Relaxed structures: P4/mbm YB4(100) on Imm2 Cu2GeTe3(101)

3 cells of YB4(100) on 2 of Cu2GeTe3(101), with [010] along [10-1]; the film is strained by +4.6% and +2.6% in the plane and −1.3% along its normal. The learned potential PET-MAD placed the film on the substrate, for up to three pairs of terminations. DFT then relaxed up to 6 Å on each side of the interface, with the rest of the substrate held and the rest of the film rigid, and the same atoms of each slab alone.

The interface (96 B, 16 Cu, 8 Ge, 24 Te and 24 Y atoms), relaxed in r2SCAN+rVV10:
168
Lattice="-3.6418 6.3009 0 -10.9017 -6.3009 0 0 0 40.32" pbc="T T F"
Te -10.922 -6.248 7.123
Te -7.309 -4.216 7.104
Te -10.861 -2.06 7.097
Te -3.589 -2.06 7.097
Te -7.292 0.052 7.123
Te -3.679 2.085 7.104
Ge -13.324 -2.093 7.914
Ge -6.053 -2.093 7.914
Cu -9.709 -4.164 7.998
Cu -9.698 0.038 8.003
Cu -2.426 0.038 8.003
Cu -6.079 2.137 7.998
Te -9.637 -4.139 10.56
Te -9.777 -0.018 10.563
Te -2.506 -0.018 10.563
Te -6.007 2.162 10.56
Te -13.386 -1.999 10.651
Te -6.115 -1.999 10.651
Ge -8.471 2.076 11.393
Ge -1.2 2.076 11.393
Cu -8.537 -2.029 11.479
Cu -12.154 0.084 11.479
Cu -4.882 0.084 11.479
Cu -4.907 4.272 11.479
Te -4.959 4.229 13.929
Te -12.153 -4.043 14.001
Te -8.509 -2.123 14.033
Te -4.778 0.071 14.006
Te -12.27 0.116 14.148
Te -8.675 2.22 14.11
Cu -3.678 2.239 14.749
Cu -3.685 -2.072 14.842
Cu -10.925 -1.927 14.822
Ge -7.285 0.061 14.782
Ge -0.238 0.011 15.141
Cu -7.408 -4.18 15.188
Cu -1.631 -0.035 17.182
Te -3.322 1.891 17.22
Te -10.56 -2.294 17.328
Te -6.55 4.019 17.315
Te -6.998 -0.142 17.365
Te -10.493 2.021 17.876
Ge -12.893 -2.472 18.391
Cu -9.323 -0.339 18.424
Cu -5.635 1.786 18.386
Te -14.224 0.11 18.744
Ge -4.595 -1.355 19.147
Cu -8.371 -2.872 19.346
Y -8.106 1.841 20.108
Y -4.888 4.008 20.184
B -12.634 -2.93 20.339
B -8.984 -0.81 20.337
Y -11.608 0.036 20.272
B -5.409 1.312 20.332
B -11.006 -5.76 21.026
B -3.777 -1.545 21.037
B -7.448 -3.606 21.143
B -11.873 -4.248 21.216
B -8.229 -2.112 21.306
B -4.627 -0.017 21.296
B -11.428 -2.516 21.51
B -4.172 1.679 21.506
B -2.693 2.53 21.495
B -9.958 -1.644 21.561
B -7.786 -0.414 21.575
B -6.308 0.43 21.558
B -13.143 -2.056 21.787
B -9.482 0.05 21.834
B -5.878 2.145 21.856
B -14.004 -0.571 22.128
B -10.323 1.554 22.104
B -6.737 3.637 22.159
Y -9.586 -4.094 22.797
B -12.385 -3.38 22.753
Y -5.88 -1.959 22.77
B -8.75 -1.272 22.817
Y -2.298 0.109 22.768
B -5.111 0.855 22.809
Y -11.363 -0.972 23.822
B -14.203 -0.235 23.809
Y -7.703 1.174 23.808
B -10.541 1.889 23.801
Y -4.094 3.25 23.789
B -6.929 3.966 23.826
B -12.191 -3.699 24.442
B -8.554 -1.603 24.472
B -4.915 0.507 24.468
B -11.331 -5.195 24.787
B -7.693 -3.093 24.791
B -4.057 -0.99 24.797
B -13.259 0.632 25.044
B -11.778 1.491 25.032
B -9.625 2.744 25.05
B -8.147 3.598 25.059
B -5.991 4.837 25.055
B -4.512 5.691 25.05
B -13.702 -1.086 25.325
B -10.06 1.02 25.322
B -6.429 3.121 25.33
B -12.825 -2.579 25.657
B -9.191 -0.479 25.657
B -5.557 1.622 25.657
B -10.833 -6.054 26.301
B -7.199 -3.954 26.301
Y -10.041 -3.228 26.322
B -3.566 -1.854 26.301
Y -6.407 -1.127 26.322
Y -2.773 0.973 26.322
B -12.656 -2.905 27.33
B -9.022 -0.805 27.33
Y -11.86 -0.074 27.309
B -5.389 1.295 27.33
Y -8.226 2.026 27.309
Y -4.592 4.126 27.309
B -11.003 -5.728 27.974
B -7.369 -3.627 27.974
B -3.735 -1.527 27.974
B -11.875 -4.237 28.303
B -8.241 -2.136 28.303
B -4.607 -0.036 28.303
B -11.433 -2.516 28.577
B -9.961 -1.666 28.577
B -7.799 -0.415 28.577
B -6.327 0.434 28.577
B -4.165 1.685 28.577
B -2.693 2.534 28.577
B -13.149 -2.042 28.82
B -9.515 0.059 28.82
B -5.881 2.159 28.82
B -14.003 -0.551 29.166
B -10.369 1.549 29.166
B -6.735 3.65 29.166
Y -9.515 -4.129 29.809
B -12.386 -3.36 29.794
Y -5.881 -2.028 29.809
B -8.752 -1.259 29.794
Y -2.247 0.072 29.809
B -5.118 0.841 29.794
Y -11.395 -0.884 30.845
B -14.215 -0.191 30.835
Y -7.761 1.216 30.845
B -10.581 1.909 30.835
Y -4.127 3.316 30.845
B -6.947 4.009 30.835
B -12.208 -3.673 31.49
B -8.575 -1.572 31.49
B -4.941 0.528 31.49
B -11.345 -5.163 31.732
B -7.711 -3.062 31.732
B -4.077 -0.962 31.732
B -13.267 0.648 32.121
B -11.785 1.506 32.12
B -9.633 2.748 32.121
B -8.151 3.607 32.12
B -5.999 4.849 32.121
B -4.517 5.707 32.12
B -12.883 -2.496 32.433
B -13.729 -1.036 32.43
B -9.249 -0.395 32.433
B -10.095 1.064 32.43
B -5.615 1.705 32.433
B -6.461 3.164 32.43
Y -9.971 -3.346 33.225
Y -6.338 -1.246 33.225
Y -2.704 0.855 33.225
B -10.913 -5.907 33.285
B -7.279 -3.806 33.285
B -3.645 -1.706 33.285

The strained slab of P4/mbm YB4(100) alone (96 B and 24 Y atoms), relaxed in r2SCAN+rVV10:
120
Lattice="-3.6418 6.3009 0 -10.9017 -6.3009 0 0 0 26.88" pbc="T T F"
B -12.732 -2.756 6.928
B -9.098 -0.655 6.928
B -5.464 1.445 6.928
Y -11.767 -0.235 6.976
Y -8.133 1.865 6.976
Y -4.499 3.966 6.976
B -11.904 -4.188 7.82
B -8.27 -2.088 7.82
B -4.636 0.012 7.82
B -11.064 -5.641 7.862
B -7.43 -3.54 7.862
B -3.796 -1.44 7.862
B -11.45 -2.497 8.113
B -9.963 -1.638 8.113
B -7.816 -0.397 8.113
B -6.329 0.463 8.113
B -4.182 1.703 8.113
B -2.695 2.563 8.113
B -13.155 -2.024 8.507
B -9.521 0.076 8.507
B -5.887 2.177 8.507
B -14.011 -0.546 8.758
B -10.377 1.554 8.758
B -6.743 3.654 8.758
Y -9.579 -4.017 9.396
B -12.398 -3.334 9.407
Y -5.946 -1.916 9.396
B -8.764 -1.233 9.407
Y -2.312 0.184 9.396
B -5.13 0.867 9.407
Y -11.357 -0.939 10.44
B -14.209 -0.205 10.442
Y -7.723 1.161 10.44
B -10.575 1.895 10.442
Y -4.089 3.262 10.44
B -6.941 3.995 10.442
B -12.19 -3.691 11.076
B -8.556 -1.59 11.076
B -4.922 0.51 11.076
B -11.334 -5.177 11.427
B -7.701 -3.076 11.427
B -4.067 -0.976 11.427
B -13.269 0.653 11.665
B -11.788 1.508 11.665
B -9.635 2.753 11.665
B -8.154 3.608 11.665
B -6.001 4.854 11.665
B -4.52 5.709 11.665
B -13.706 -1.07 11.948
B -10.072 1.03 11.948
B -6.438 3.131 11.948
B -12.83 -2.567 12.279
B -9.196 -0.467 12.279
B -5.562 1.633 12.279
B -10.838 -6.043 12.923
B -7.204 -3.942 12.923
Y -10.046 -3.216 12.944
B -3.57 -1.842 12.923
Y -6.412 -1.116 12.944
Y -2.778 0.985 12.944
Y -11.864 -0.063 13.931
Y -8.231 2.038 13.931
Y -4.597 4.138 13.931
B -12.661 -2.894 13.951
B -9.027 -0.794 13.951
B -5.393 1.307 13.951
B -11.008 -5.716 14.596
B -7.374 -3.616 14.596
B -3.74 -1.515 14.596
B -11.879 -4.225 14.924
B -8.246 -2.125 14.924
B -4.612 -0.024 14.924
B -11.438 -2.504 15.199
B -9.966 -1.655 15.199
B -7.804 -0.404 15.199
B -6.332 0.446 15.199
B -4.17 1.696 15.199
B -2.698 2.546 15.199
B -13.153 -2.03 15.442
B -9.52 0.07 15.442
B -5.886 2.171 15.442
B -14.008 -0.539 15.787
B -10.374 1.561 15.787
B -6.74 3.661 15.787
Y -9.52 -4.117 16.431
B -12.391 -3.348 16.416
Y -5.886 -2.017 16.431
B -8.757 -1.248 16.416
Y -2.252 0.084 16.431
B -5.123 0.852 16.416
Y -11.4 -0.873 17.467
B -14.22 -0.18 17.457
Y -7.766 1.228 17.467
B -10.586 1.92 17.457
Y -4.132 3.328 17.467
B -6.952 4.021 17.457
B -12.213 -3.661 18.112
B -8.579 -1.561 18.112
B -4.946 0.539 18.112
B -11.349 -5.151 18.354
B -7.716 -3.051 18.354
B -4.082 -0.95 18.354
B -13.272 0.66 18.743
B -11.79 1.518 18.742
B -9.638 2.76 18.743
B -8.156 3.618 18.742
B -6.004 4.86 18.743
B -4.522 5.718 18.742
B -12.888 -2.484 19.055
B -13.734 -1.025 19.052
B -9.254 -0.384 19.055
B -10.1 1.075 19.052
B -5.62 1.717 19.055
B -6.466 3.176 19.052
Y -9.976 -3.334 19.847
Y -6.343 -1.234 19.847
Y -2.709 0.866 19.847
B -10.918 -5.895 19.907
B -7.284 -3.795 19.907
B -3.65 -1.695 19.907
